Relaxed structures from a DFT study of a free-standing (010) film of 6 cation layers cut from monoclinic (P21/c) Hf0.5Zr0.5O2; Hf and Zr in alternate planes, with 1 NH3 taken up on each face per 27 Å² cell

They can include metastable forms, forms that only their symmetry keeps from distorting, and reference structures, such as a clean host or a free molecule. Many lattices were held, and may come from another functional. Learned potentials proposed many of the starting structures, and made any amorphous part.

A film (6 H, 6 Hf, 2 N, 24 O and 6 Zr atoms), relaxed in r2SCAN+rVV10:
44
Lattice="5.1073 0 0 0.8419 5.2008 0 0 0 31.5" pbc="T T F"
H 2.97 2.993 7.02
H 3.819 1.668 7.459
N 3.246 2.425 7.813
H 1.503 4.095 8.109
O 3.028 5.046 8.186
O 0.794 3.442 8.294
Zr 1.678 1.531 9.11
Hf 4.146 3.769 9.362
O 4.882 1.666 9.851
O 2.313 0.14 10.63
O 2.699 2.742 10.555
O 5.438 4.309 10.98
Zr 3.906 1.094 11.611
Hf 2.068 4.133 12.06
O 0.542 0.866 12.627
O 3.23 2.53 13.072
O 3.664 5.112 13.225
O 0.939 3.475 13.631
Zr 1.676 1.524 14.234
Hf 4.296 3.694 14.66
O 4.993 1.738 15.224
O 2.304 0.092 15.725
O 2.722 2.715 15.779
O 5.44 4.326 16.239
Zr 3.88 1.094 16.832
Hf 2.103 4.124 17.259
O 0.547 0.866 17.827
O 3.248 2.531 18.279
O 3.652 5.106 18.434
O 0.947 3.482 18.843
Zr 1.64 1.53 19.433
Hf 4.323 3.688 19.878
O 4.993 1.713 20.485
O 2.731 2.766 20.871
O 2.278 0.122 20.95
O 5.316 4.233 21.621
Zr 3.716 1.177 22.152
Hf 2.096 4.129 22.363
O 0.391 0.792 23.191
O 2.548 2.425 23.307
H 1.095 1.458 23.383
N 3.651 4.974 23.679
H 4.251 4.233 24.024
H 2.524 0.325 24.48

A film (6 H, 6 Hf, 2 N, 24 O and 6 Zr atoms), relaxed in r2SCAN+rVV10:
44
Lattice="5.1073 0 0 0.8419 5.2008 0 0 0 31.5" pbc="T T F"
H 2.967 2.995 7.012
H 3.816 1.67 7.452
N 3.243 2.427 7.805
H 1.501 4.097 8.101
O 3.025 5.048 8.178
O 0.792 3.444 8.287
Zr 1.676 1.532 9.103
Hf 4.143 3.771 9.354
O 4.88 1.668 9.843
O 2.697 2.744 10.547
O 2.311 0.142 10.622
O 5.436 4.311 10.972
Zr 3.905 1.096 11.604
Hf 2.066 4.135 12.053
O 0.541 0.869 12.618
O 3.228 2.532 13.066
O 3.662 5.114 13.216
O 0.938 3.479 13.628
Zr 1.675 1.526 14.228
Hf 4.292 3.696 14.653
O 4.99 1.738 15.214
O 2.304 0.093 15.716
O 2.722 2.716 15.778
O 5.436 4.326 16.237
Zr 3.883 1.095 16.827
Hf 2.096 4.131 17.255
O 0.556 0.877 17.814
O 3.244 2.536 18.278
O 3.655 5.108 18.42
O 0.956 3.494 18.857
Zr 1.653 1.536 19.438
Hf 4.297 3.672 19.854
O 4.98 1.689 20.431
O 2.283 0.111 20.926
O 2.745 2.752 20.93
O 5.303 4.224 21.586
Zr 3.827 1.115 22.153
Hf 2.075 4.221 22.345
O 0.422 0.812 23.083
H 1.625 1.846 23.404
O 2.443 2.434 23.396
N 3.675 4.939 23.678
H 4.288 4.208 24.022
H 2.516 0.26 24.488

A film (6 H, 6 Hf, 2 N, 24 O and 6 Zr atoms), relaxed in r2SCAN+rVV10:
44
Lattice="5.1073 0 0 0.8419 5.2008 0 0 0 31.5" pbc="T T F"
H 2.978 2.994 7.015
H 3.827 1.669 7.454
N 3.254 2.427 7.808
H 1.511 4.096 8.103
O 3.036 5.048 8.181
O 0.802 3.443 8.289
Zr 1.687 1.532 9.105
Hf 4.154 3.771 9.358
O 4.891 1.667 9.846
O 2.322 0.141 10.625
O 2.708 2.743 10.551
O 5.447 4.311 10.975
Zr 3.915 1.095 11.607
Hf 2.076 4.134 12.057
O 0.55 0.867 12.624
O 3.239 2.53 13.07
O 3.672 5.113 13.219
O 0.948 3.477 13.629
Zr 1.685 1.524 14.232
Hf 4.301 3.694 14.656
O 5.003 1.74 15.223
O 2.312 0.092 15.718
O 2.734 2.714 15.784
O 5.448 4.331 16.232
Zr 3.892 1.09 16.83
Hf 2.102 4.126 17.26
O 0.557 0.864 17.832
O 3.249 2.525 18.29
O 3.663 5.101 18.417
O 0.955 3.474 18.84
Zr 1.67 1.534 19.44
Hf 4.303 3.67 19.86
O 5.005 1.706 20.452
O 2.315 0.111 20.923
O 2.749 2.742 20.971
O 5.375 4.257 21.505
Zr 3.876 1.112 22.134
Hf 2.091 4.257 22.359
O 0.416 0.767 23.14
O 3.751 4.925 23.532
N 2.573 2.499 23.573
H 1.742 1.9 23.688
H 2.675 0.174 24.347
H 2.971 2.7 24.485
